Relaxed structures from a DFT study of these cases:
- the reaction Al(acnac)* + Hacnac(g) → Al(acnac)2* + H* (on O) (acnac = 4-iminopent-2-en-2-olate) at a top Al atom (originally bonded to 3 O) on bare α-Al2O3(0001)
- a top Al atom (originally bonded to 3 O) carrying 1 acnac (the surface has 1 H on its O atoms; acnac = 4-iminopent-2-en-2-olate) on bare α-Al2O3(0001)
- a top Al atom (originally bonded to 3 O) carrying 2 acnac (the surface has 2 H on its O atoms; acnac = 4-iminopent-2-en-2-olate) on bare α-Al2O3(0001)

They can include metastable forms and reference structures, such as a clean host or a free molecule. Learned potentials proposed many of the starting structures, and made any amorphous part.

A slab (Al56C10H18N2O86), relaxed in r2SCAN+rVV10 with the first 35 atoms held:
172
Lattice="12.5758 0 0 -6.2879 10.891 0 0 0 27.5" pbc="T T F"
Al 0.001 0 6
Al 8.085 1.556 6
Al 3.594 3.112 6
Al -0.897 4.668 6
Al 7.187 6.224 6
Al 2.696 7.78 6
Al -1.796 9.335 6
O 11.002 0.59 6.137
O 1.299 1.069 6.137
O 3.871 1.453 6.137
O 6.511 2.146 6.137
O 9.383 2.625 6.137
O -0.621 3.009 6.137
O 2.019 3.702 6.137
O 4.892 4.181 6.137
O 7.464 4.565 6.137
O -2.472 5.258 6.137
O 0.401 5.737 6.137
O 2.972 6.121 6.137
O 5.612 6.814 6.137
O -4.091 7.293 6.137
O -1.519 7.677 6.137
O 1.121 8.369 6.137
O 3.994 8.848 6.137
O 6.565 9.233 6.137
O -3.37 9.925 6.137
O -0.498 10.404 6.137
O 2.074 10.789 6.137
Al 5.391 1.038 7.002
Al 0.899 2.594 7.002
Al 8.984 4.149 7.002
Al 4.492 5.705 7.002
Al 0.001 7.261 7.002
Al -4.491 8.817 7.002
Al 3.594 10.373 7.002
Al 2.698 0.517 7.283
Al 10.779 2.078 7.282
Al 6.29 3.633 7.282
Al 1.799 5.188 7.284
Al -2.695 6.741 7.288
Al 5.39 8.295 7.284
Al 0.897 9.854 7.278
O 4.272 0.058 8.282
O 6.801 0.546 8.273
O 9.601 0.93 8.274
O -0.216 1.612 8.295
O 2.293 2.117 8.282
O 5.099 2.483 8.268
O 7.874 3.178 8.276
O 10.39 3.672 8.286
O 0.606 4.046 8.285
O 3.37 4.726 8.282
O 5.89 5.235 8.277
O 8.697 5.608 8.291
O -1.116 6.288 8.28
O 1.392 6.786 8.269
O 4.205 7.166 8.285
O 6.974 7.852 8.284
O -3.087 8.345 8.292
O -0.29 8.709 8.275
O 2.484 9.391 8.274
O 5.004 9.899 8.285
O -4.774 10.277 8.294
Al 8.094 1.55 9.171
Al 3.597 3.103 9.163
Al -0.903 4.68 9.181
Al 7.18 6.24 9.185
Al 2.68 7.771 9.176
Al -1.786 9.331 9.187
Al -6.278 10.884 9.198
Al 3.598 10.361 9.538
Al 5.378 1.012 9.587
Al 0.893 2.601 9.559
Al 8.988 4.161 9.615
Al 4.479 5.728 9.616
Al -0.004 7.264 9.573
Al -4.478 8.818 9.589
O 6.698 2.014 10.391
O 4.71 4.075 10.438
O 2.947 6.349 10.431
O 8.429 0.084 10.49
O 11.149 0.462 10.504
O 1.11 1.015 10.521
O 3.887 1.681 10.475
O 9.178 2.533 10.466
O -0.607 3.214 10.492
O 2.165 3.585 10.502
O 7.442 4.794 10.455
O -2.286 5.143 10.482
O 0.211 5.662 10.488
O 5.807 6.684 10.485
O 8.302 7.211 10.501
O -1.499 7.877 10.499
O 1.278 8.257 10.477
O 3.814 8.784 10.487
O 6.6 9.445 10.501
O -3.195 9.826 10.51
O -0.688 10.288 10.453
Al 6.305 3.583 11.212
Al 10.743 2.09 11.447
Al 2.743 0.548 11.513
Al 1.818 5.215 11.495
Al -2.714 6.729 11.493
Al 5.393 8.259 11.504
Al 0.901 9.869 11.454
Al 0.006 0.005 11.802
Al 8.082 1.663 11.8
Al 3.604 3.169 11.755
Al -0.921 4.699 11.766
Al 7.126 6.163 11.81
Al 2.721 7.76 11.76
Al -1.785 9.363 11.78
Al 3.581 10.398 12.408
O 6.965 0.459 12.52
Al 0.915 2.609 12.503
O 4.242 7.297 12.532
O 9.597 1.177 12.624
O -0.416 1.56 12.617
O 2.506 2.034 12.634
O 5.127 2.7 12.605
O 7.507 3.149 12.576
O 10.481 3.587 12.583
O 0.602 4.269 12.62
O 3.221 4.693 12.579
O 8.684 5.774 12.625
O -1.311 6.205 12.64
O 1.575 6.686 12.633
Al -0.006 7.278 12.636
O 6.798 7.723 12.649
O -2.912 8.232 12.631
O -0.268 8.946 12.641
O 2.3 9.299 12.61
O 5.158 9.779 12.613
O -4.746 10.494 12.642
O 4.149 0.01 12.66
H 8.891 4.824 12.667
Al -4.493 8.82 12.659
O 5.982 5.127 12.817
Al 5.458 1.031 13.066
Al 4.365 5.758 13.366
H 10.629 3.27 13.476
Al 6.279 3.601 13.826
O 6.156 1.794 14.663
H 0.939 10.172 14.702
O 4.747 4.226 14.797
H 3.716 7.666 14.843
H 7.959 5.082 15.013
N 3.793 6.663 14.977
H 3.438 1.854 15.06
N 7.58 4.146 15.133
C 7.064 1.248 15.461
C 3.803 3.869 15.629
C 0.656 10.668 15.641
H -0.383 10.396 15.849
C 8.329 3.369 15.857
C 3.021 6.186 15.912
C 3.638 2.424 15.973
C 8.05 1.98 16.058
H 10.43 3.292 16.212
C 2.953 4.796 16.181
H -2.817 4.936 16.218
H 4.54 2.024 16.436
H 2.225 8.127 16.367
H 1.293 10.313 16.448
C 9.572 3.902 16.504
H 8.738 1.437 16.691
H 2.799 2.291 16.653
H 1.117 6.778 16.674
C 2.159 7.102 16.728
H 2.205 4.45 16.88
H 9.491 3.835 17.591
H 2.453 7.07 17.779

A slab (Al56C10H18N2O86), relaxed in r2SCAN+rVV10 with the first 35 atoms held:
172
Lattice="12.5758 0 0 -6.2879 10.891 0 0 0 27.5" pbc="T T F"
Al 0.001 0 6
Al 8.085 1.556 6
Al 3.594 3.112 6
Al -0.897 4.668 6
Al 7.187 6.224 6
Al 2.696 7.78 6
Al -1.796 9.335 6
O 11.002 0.59 6.137
O 1.299 1.069 6.137
O 3.871 1.453 6.137
O 6.511 2.146 6.137
O 9.383 2.625 6.137
O -0.621 3.009 6.137
O 2.019 3.702 6.137
O 4.892 4.181 6.137
O 7.464 4.565 6.137
O -2.472 5.258 6.137
O 0.401 5.737 6.137
O 2.972 6.121 6.137
O 5.612 6.814 6.137
O -4.091 7.293 6.137
O -1.519 7.677 6.137
O 1.121 8.369 6.137
O 3.994 8.848 6.137
O 6.565 9.233 6.137
O -3.37 9.925 6.137
O -0.498 10.404 6.137
O 2.074 10.789 6.137
Al 5.391 1.038 7.002
Al 0.899 2.594 7.002
Al 8.984 4.149 7.002
Al 4.492 5.705 7.002
Al 0.001 7.261 7.002
Al -4.491 8.817 7.002
Al 3.594 10.373 7.002
Al 2.697 0.517 7.283
Al 10.779 2.078 7.282
Al 6.29 3.634 7.282
Al 1.799 5.188 7.284
Al -2.696 6.742 7.288
Al 5.391 8.295 7.284
Al 0.897 9.854 7.278
O 4.272 0.059 8.282
O 6.801 0.546 8.273
O 9.601 0.93 8.274
O -0.217 1.612 8.295
O 2.293 2.117 8.282
O 5.099 2.484 8.268
O 7.874 3.178 8.276
O 10.39 3.672 8.286
O 0.605 4.046 8.286
O 3.369 4.726 8.282
O 5.89 5.235 8.278
O 8.697 5.608 8.292
O -1.116 6.288 8.28
O 1.392 6.786 8.269
O 4.205 7.166 8.285
O 6.974 7.852 8.284
O -3.086 8.345 8.292
O -0.29 8.708 8.275
O 2.483 9.391 8.275
O 5.004 9.899 8.285
O -4.773 10.277 8.294
Al 8.095 1.55 9.171
Al 3.597 3.103 9.163
Al -0.904 4.68 9.182
Al 7.181 6.241 9.187
Al 2.68 7.771 9.177
Al -1.786 9.332 9.188
Al -6.277 10.883 9.198
Al 3.598 10.361 9.536
Al 5.378 1.012 9.587
Al 0.893 2.601 9.559
Al 8.987 4.161 9.615
Al 4.48 5.728 9.616
Al -0.004 7.264 9.571
Al -4.478 8.818 9.59
O 6.698 2.014 10.391
O 4.71 4.075 10.439
O 2.947 6.349 10.431
O 8.431 0.084 10.49
O 11.147 0.461 10.505
O 1.11 1.014 10.521
O 3.887 1.681 10.474
O 9.178 2.534 10.466
O -0.607 3.214 10.492
O 2.165 3.585 10.501
O 7.441 4.794 10.457
O -2.286 5.143 10.481
O 0.211 5.663 10.49
O 5.807 6.684 10.486
O 8.302 7.211 10.5
O -1.497 7.876 10.501
O 1.276 8.256 10.478
O 3.814 8.786 10.489
O 6.601 9.445 10.5
O -3.194 9.826 10.51
O -0.687 10.289 10.452
Al 6.304 3.582 11.213
Al 10.743 2.09 11.448
Al 2.743 0.548 11.514
Al 1.818 5.215 11.496
Al -2.715 6.728 11.494
Al 5.394 8.259 11.506
Al 0.902 9.87 11.454
Al 0.007 0.005 11.803
Al 8.084 1.664 11.802
Al 3.604 3.168 11.754
Al -0.923 4.699 11.768
Al 7.124 6.163 11.814
Al 2.722 7.76 11.762
Al -1.785 9.364 11.78
Al 3.583 10.397 12.393
O 6.965 0.46 12.518
Al 0.915 2.61 12.502
O 4.243 7.296 12.534
O 9.598 1.176 12.622
O -0.415 1.56 12.617
O 2.505 2.034 12.633
O 5.126 2.7 12.606
O 7.507 3.15 12.579
O 10.48 3.587 12.583
O 0.602 4.269 12.621
O 3.22 4.691 12.576
O 8.684 5.774 12.625
O -1.312 6.205 12.64
O 1.574 6.686 12.633
Al -0.007 7.279 12.615
O 6.799 7.724 12.65
O -2.911 8.233 12.631
O -0.268 8.948 12.64
O 2.301 9.3 12.608
O 5.159 9.779 12.612
O -4.745 10.494 12.643
O 4.148 0.011 12.66
H 8.889 4.825 12.671
Al -4.493 8.82 12.665
O 5.981 5.13 12.824
Al 5.459 1.031 13.066
Al 4.359 5.757 13.369
H 10.625 3.269 13.476
Al 6.278 3.602 13.83
O 6.158 1.791 14.662
H 0.954 10.174 14.678
O 4.738 4.223 14.799
H 3.63 7.648 14.828
H 3.45 1.825 15.045
H 7.937 5.088 15.049
N 3.735 6.648 14.967
N 7.568 4.146 15.149
C 7.07 1.242 15.455
C 3.78 3.848 15.607
C 0.672 10.66 15.622
H -0.365 10.379 15.831
C 8.313 3.37 15.879
C 2.931 6.146 15.863
C 3.636 2.402 15.957
C 8.049 1.976 16.061
C 2.893 4.757 16.133
H 0.993 6.966 16.105
H 10.423 3.39 16.175
H 4.54 2.019 16.428
H 9.658 4.979 16.367
H 1.314 10.301 16.423
H 2.794 2.26 16.631
C 9.539 3.912 16.551
C 1.971 7.035 16.592
H 2.293 8.075 16.553
H 8.738 1.434 16.693
H 2.134 4.393 16.81
H 9.499 3.73 17.627
H 1.843 6.727 17.63

A slab (Al56C10H18N2O86), relaxed in r2SCAN+rVV10 with the first 35 atoms held:
172
Lattice="12.5758 0 0 -6.2879 10.891 0 0 0 27.5" pbc="T T F"
Al 0.001 0 6
Al 8.085 1.556 6
Al 3.594 3.112 6
Al -0.897 4.668 6
Al 7.187 6.224 6
Al 2.696 7.78 6
Al -1.796 9.335 6
O 11.002 0.59 6.137
O 1.299 1.069 6.137
O 3.871 1.453 6.137
O 6.511 2.146 6.137
O 9.383 2.625 6.137
O -0.621 3.009 6.137
O 2.019 3.702 6.137
O 4.892 4.181 6.137
O 7.464 4.565 6.137
O -2.472 5.258 6.137
O 0.401 5.737 6.137
O 2.972 6.121 6.137
O 5.612 6.814 6.137
O -4.091 7.293 6.137
O -1.519 7.677 6.137
O 1.121 8.369 6.137
O 3.994 8.848 6.137
O 6.565 9.233 6.137
O -3.37 9.925 6.137
O -0.498 10.404 6.137
O 2.074 10.789 6.137
Al 5.391 1.038 7.002
Al 0.899 2.594 7.002
Al 8.984 4.149 7.002
Al 4.492 5.705 7.002
Al 0.001 7.261 7.002
Al -4.491 8.817 7.002
Al 3.594 10.373 7.002
Al 2.697 0.522 7.282
Al 10.78 2.078 7.285
Al 6.289 3.632 7.284
Al 1.798 5.187 7.285
Al -2.694 6.738 7.284
Al 5.388 8.297 7.284
Al 0.9 9.854 7.278
O 4.263 0.052 8.29
O 6.793 0.544 8.268
O 9.604 0.929 8.275
O -0.219 1.622 8.289
O 2.292 2.116 8.278
O 5.093 2.481 8.27
O 7.871 3.18 8.284
O 10.383 3.674 8.284
O 0.606 4.05 8.289
O 3.375 4.728 8.279
O 5.895 5.23 8.282
O 8.69 5.613 8.296
O -1.113 6.287 8.276
O 1.397 6.786 8.27
O 4.211 7.163 8.283
O 6.974 7.85 8.283
O -3.084 8.349 8.286
O -0.284 8.708 8.271
O 2.489 9.39 8.275
O 5.015 9.898 8.298
O -4.78 10.272 8.292
Al 0.01 0.022 9.202
Al 8.092 1.54 9.168
Al 3.586 3.106 9.163
Al -0.906 4.675 9.185
Al 7.173 6.236 9.194
Al 2.694 7.772 9.176
Al -1.774 9.324 9.188
Al -4.482 8.822 9.528
Al 5.366 1.013 9.588
Al 0.888 2.61 9.588
Al 8.989 4.153 9.618
Al 4.48 5.719 9.617
Al 0.01 7.257 9.562
Al 3.606 10.362 9.564
O 6.69 2.01 10.388
O 4.722 4.072 10.445
O 2.95 6.344 10.432
O 8.407 0.087 10.468
O 11.172 0.463 10.505
O 1.106 1 10.491
O 3.875 1.679 10.483
O 9.175 2.529 10.477
O -0.624 3.227 10.491
O 2.186 3.599 10.479
O 7.459 4.807 10.491
O -2.295 5.163 10.46
O 0.208 5.668 10.499
O 5.805 6.67 10.491
O 8.305 7.246 10.497
O -1.487 7.879 10.476
O 1.279 8.254 10.479
O 3.819 8.765 10.487
O 6.642 9.407 10.547
O -3.234 9.802 10.537
O -0.705 10.286 10.452
Al 6.312 3.571 11.22
Al -2.69 6.743 11.429
Al 0.901 9.863 11.441
Al 2.717 0.566 11.526
Al 10.741 2.101 11.493
Al 1.815 5.202 11.488
Al 5.384 8.242 11.528
Al 3.597 3.169 11.749
Al 0.002 0.024 11.809
Al 8.074 1.631 11.783
Al -0.947 4.682 11.777
Al 7.111 6.153 11.839
Al 2.725 7.75 11.759
Al -1.788 9.367 11.801
Al -4.508 8.836 12.271
O 6.954 0.44 12.511
O 9.582 1.158 12.626
O -0.414 1.561 12.638
O 2.49 2.053 12.65
O 5.122 2.699 12.609
O 7.509 3.117 12.582
O 10.507 3.569 12.629
O 0.593 4.274 12.629
O 3.216 4.685 12.581
O 8.713 5.775 12.611
O -1.327 6.211 12.628
O 1.576 6.678 12.628
Al -0.005 7.265 12.588
O 4.237 7.287 12.558
O 6.809 7.728 12.628
O -2.935 8.223 12.59
O -0.268 8.934 12.633
O 2.297 9.287 12.618
O 5.164 9.778 12.625
Al 3.584 10.383 12.552
O -4.747 10.5 12.617
O 4.139 0.019 12.656
Al 0.898 2.621 12.729
H 9.598 3.9 12.709
O 5.991 5.126 12.865
Al 5.454 1.028 13.061
Al 4.353 5.74 13.386
H 8.916 6.24 13.428
Al 6.285 3.577 13.842
H 0.854 10.084 14.62
O 6.16 1.754 14.663
O 4.734 4.188 14.811
H 3.568 7.598 14.857
N 3.685 6.598 14.98
H 3.505 1.746 15.077
H 7.911 5.036 15.143
N 7.576 4.079 15.175
C 7.12 1.173 15.377
H 10.462 3.605 15.369
C 3.774 3.793 15.606
C 0.679 10.599 15.574
C 8.43 3.267 15.735
C 8.179 1.869 15.882
C 2.869 6.072 15.85
H -0.344 10.368 15.884
C 3.665 2.349 15.976
C 2.852 4.68 16.109
C 9.757 3.778 16.192
H 0.876 6.706 16.209
H 1.377 10.229 16.322
H 8.924 1.298 16.418
H 9.727 4.849 16.392
H 2.079 7.987 16.414
H 4.576 1.999 16.462
H 2.821 2.195 16.646
C 1.881 6.93 16.58
H 2.091 4.299 16.775
H 10.122 3.247 17.071
H 1.887 6.719 17.65
